Relaxed structures: P63/mmc Re(10-11) on I-42d ZnGeP2(110)

6 cells of Re(10-11) on 2 of ZnGeP2(110), with [01-1-1] along [1-11]; the film is strained by +1.1% and −2.6% in the plane and +0.9% along its normal. The learned potential PET-MAD placed the film on the substrate, for up to three pairs of terminations. DFT then relaxed up to 6 Å on each side of the interface, with the rest of the substrate held and the rest of the film rigid, and the same atoms of each slab alone.

The interface (Ge24P48Re72Zn24), relaxed in r2SCAN+rVV10:
168
Lattice="6.5786 0 0 2.3926 12.4735 0 0 0 48" pbc="T T F"
P 3.183 2.4 6.962
P 7.669 8.637 6.962
P 5.471 5.587 7.199
P 3.377 11.824 7.199
Ge 3.02 0.316 7.686
Zn 5.2 3.268 7.666
Ge 7.506 6.553 7.686
Zn 3.107 9.505 7.666
Zn 2.287 3.079 9.098
Zn 6.773 9.316 9.098
Ge 6.547 0.007 9.189
P 6.624 2.339 9.249
P 2.269 5.442 9.191
Ge 4.454 6.244 9.189
P 4.531 8.576 9.249
P 6.754 11.678 9.191
P 3.331 2.358 11.132
Ge 5.535 3.129 11.146
P 5.54 5.459 11.123
P 7.817 8.594 11.132
Ge 3.442 9.366 11.146
P 3.447 11.696 11.123
Zn 7.76 6.234 11.152
Zn 5.667 12.471 11.152
P 6.625 2.352 13.042
P 4.532 8.589 13.042
Zn 0 0 13.058
Ge 2.243 3.118 13.058
P 2.271 5.444 13.074
Zn 4.486 6.237 13.058
Ge 6.728 9.355 13.058
P 6.756 11.681 13.074
Ge 3.289 0 14.979
P 3.317 2.326 14.963
Zn 5.532 3.118 14.979
P 5.579 5.47 14.995
Ge 1.196 6.237 14.979
P 7.803 8.562 14.963
Zn 3.439 9.355 14.979
P 3.486 11.707 14.995
Ge 0 0 16.899
P 6.607 2.326 16.916
Zn 2.243 3.118 16.899
P 2.29 5.47 16.883
Ge 4.486 6.237 16.899
P 4.514 8.562 16.916
Zn 6.728 9.355 16.899
P 6.775 11.707 16.883
Zn 3.289 0 18.82
P 3.336 2.352 18.836
Ge 5.532 3.118 18.82
P 5.56 5.444 18.804
Zn 1.196 6.237 18.82
P 7.822 8.589 18.836
Ge 3.439 9.355 18.82
P 3.467 11.681 18.804
Zn 0 0 20.741
P 6.625 2.352 20.724
Ge 2.243 3.118 20.741
Zn 4.486 6.237 20.741
P 4.532 8.589 20.724
Ge 6.728 9.355 20.741
P 2.271 5.444 20.757
P 6.756 11.681 20.757
P 3.317 2.326 22.645
P 7.803 8.562 22.645
Ge 3.289 0 22.661
Zn 5.532 3.118 22.661
P 5.579 5.47 22.677
Ge 1.196 6.237 22.661
Zn 3.439 9.355 22.661
P 3.486 11.707 22.677
Zn 2.112 3.121 24.514
P 2.334 5.448 24.524
Ge 4.494 6.309 24.524
P 6.512 2.31 24.645
P 4.49 8.6 24.642
Zn 6.714 9.332 24.562
P 6.811 11.675 24.602
Ge 2.421 12.445 24.601
Ge 5.245 3.203 26.405
P 5.579 5.511 26.373
P 7.787 8.478 26.439
P 3.644 11.576 26.416
P 3.096 2.373 26.486
Zn 1.322 6.111 26.5
Zn 3.515 0.061 26.595
Ge 3.394 9.226 26.64
Ge 6.691 9.187 28.328
Zn 2.808 12.274 28.366
Zn 5.481 6.495 28.478
Ge 2.494 2.475 28.734
P 5.689 3.069 28.656
P 2.011 5.497 28.699
P 4.444 0.114 28.899
P 3.622 8.662 29.019
Re 2.247 0.28 30.303
Re 0.514 2.331 30.286
Re 5.191 4.635 30.308
Re 3.412 6.586 30.267
Re 8.185 8.642 30.346
Re 6.401 10.709 30.255
Re 4.407 2.047 30.432
Re 5.55 8.184 30.533
Re 2.562 4.109 30.614
Re 7.34 6.112 30.617
Re 3.83 10.364 30.632
Re 8.535 12.391 30.698
Re 7.034 4.175 32.337
Re 8.2 10.402 32.348
Re 4.016 0.024 32.362
Re 2.267 2.093 32.384
Re 5.212 6.299 32.426
Re 3.431 8.344 32.408
Re 6.135 1.693 32.64
Re 4.367 3.771 32.633
Re 5.555 9.98 32.642
Re 2.583 5.853 32.688
Re 7.348 7.913 32.689
Re 3.771 12.107 32.726
Re 3.984 1.746 34.502
Re 2.2 3.825 34.495
Re 6.973 5.885 34.507
Re 5.188 7.985 34.525
Re 3.38 10.068 34.503
Re 8.172 12.147 34.498
Re 1.315 1.332 34.816
Re 6.102 3.408 34.812
Re 4.304 5.485 34.818
Re 2.517 7.565 34.812
Re 7.306 9.649 34.815
Re 5.506 11.725 34.806
Re 5.774 1.41 36.594
Re 3.98 3.489 36.594
Re 2.186 5.568 36.594
Re 6.971 7.647 36.594
Re 5.177 9.726 36.594
Re 3.382 11.805 36.594
Re 3.088 0.989 36.94
Re 1.294 3.068 36.94
Re 6.079 5.147 36.94
Re 4.285 7.226 36.94
Re 2.491 9.305 36.94
Re 7.275 11.384 36.94
Re 0.929 1.06 38.772
Re 5.713 3.139 38.772
Re 3.919 5.218 38.772
Re 2.125 7.297 38.772
Re 6.91 9.376 38.772
Re 5.116 11.455 38.772
Re 4.838 0.639 39.058
Re 3.044 2.718 39.058
Re 1.25 4.797 39.058
Re 6.034 6.876 39.058
Re 4.24 8.955 39.058
Re 2.446 11.034 39.058
Re 2.688 0.76 40.81
Re 0.893 2.839 40.81
Re 5.678 4.918 40.81
Re 3.884 6.997 40.81
Re 2.09 9.076 40.81
Re 6.874 11.155 40.81
Re 0.061 0.24 41.08
Re 4.846 2.319 41.08
Re 3.052 4.398 41.08
Re 1.258 6.477 41.08
Re 6.042 8.556 41.08
Re 4.248 10.635 41.08

The strained slab of P63/mmc Re(10-11) alone (Re72), relaxed in r2SCAN+rVV10:
72
Lattice="6.5786 0 0 2.3926 12.4735 0 0 0 24" pbc="T T F"
Re 7.055 2.582 6.577
Re 3.465 6.741 6.577
Re 6.456 10.899 6.577
Re 2.135 0.266 6.659
Re 5.125 4.421 6.659
Re 8.117 8.582 6.659
Re 4.466 1.954 6.918
Re 2.52 4.029 6.879
Re 7.457 6.115 6.919
Re 5.511 8.186 6.879
Re 3.868 10.271 6.919
Re 8.501 12.344 6.879
Re 4.017 0.007 8.704
Re 2.277 2.111 8.655
Re 7.007 4.165 8.704
Re 5.268 6.269 8.654
Re 3.419 8.323 8.704
Re 8.258 10.427 8.655
Re 6.186 1.687 8.933
Re 2.598 5.845 8.933
Re 5.588 10.003 8.932
Re 4.382 3.772 8.975
Re 7.373 7.93 8.975
Re 3.785 12.088 8.975
Re 4.018 1.737 10.797
Re 2.203 3.81 10.784
Re 7.009 5.895 10.796
Re 5.194 7.967 10.784
Re 3.42 10.053 10.797
Re 8.184 12.125 10.785
Re 1.338 1.315 11.113
Re 6.117 3.39 11.115
Re 4.328 5.473 11.112
Re 2.529 7.547 11.115
Re 7.319 9.631 11.113
Re 5.519 11.705 11.115
Re 5.8 1.399 12.885
Re 4.006 3.478 12.885
Re 2.212 5.557 12.885
Re 6.997 7.636 12.885
Re 5.202 9.715 12.885
Re 3.408 11.794 12.885
Re 3.114 0.979 13.23
Re 1.32 3.058 13.23
Re 6.105 5.137 13.23
Re 4.311 7.216 13.23
Re 2.516 9.294 13.23
Re 7.301 11.373 13.23
Re 0.955 1.05 15.062
Re 5.739 3.128 15.062
Re 3.945 5.207 15.062
Re 2.151 7.286 15.062
Re 6.936 9.365 15.062
Re 5.142 11.444 15.062
Re 4.864 0.629 15.349
Re 3.07 2.708 15.349
Re 1.276 4.787 15.349
Re 6.06 6.866 15.349
Re 4.266 8.945 15.349
Re 2.472 11.024 15.349
Re 2.713 0.75 17.1
Re 0.919 2.829 17.1
Re 5.704 4.908 17.1
Re 3.91 6.987 17.1
Re 2.115 9.066 17.1
Re 6.9 11.145 17.1
Re 0.087 0.23 17.371
Re 4.872 2.309 17.371
Re 3.078 4.388 17.371
Re 1.284 6.467 17.371
Re 6.068 8.546 17.371
Re 4.274 10.625 17.371
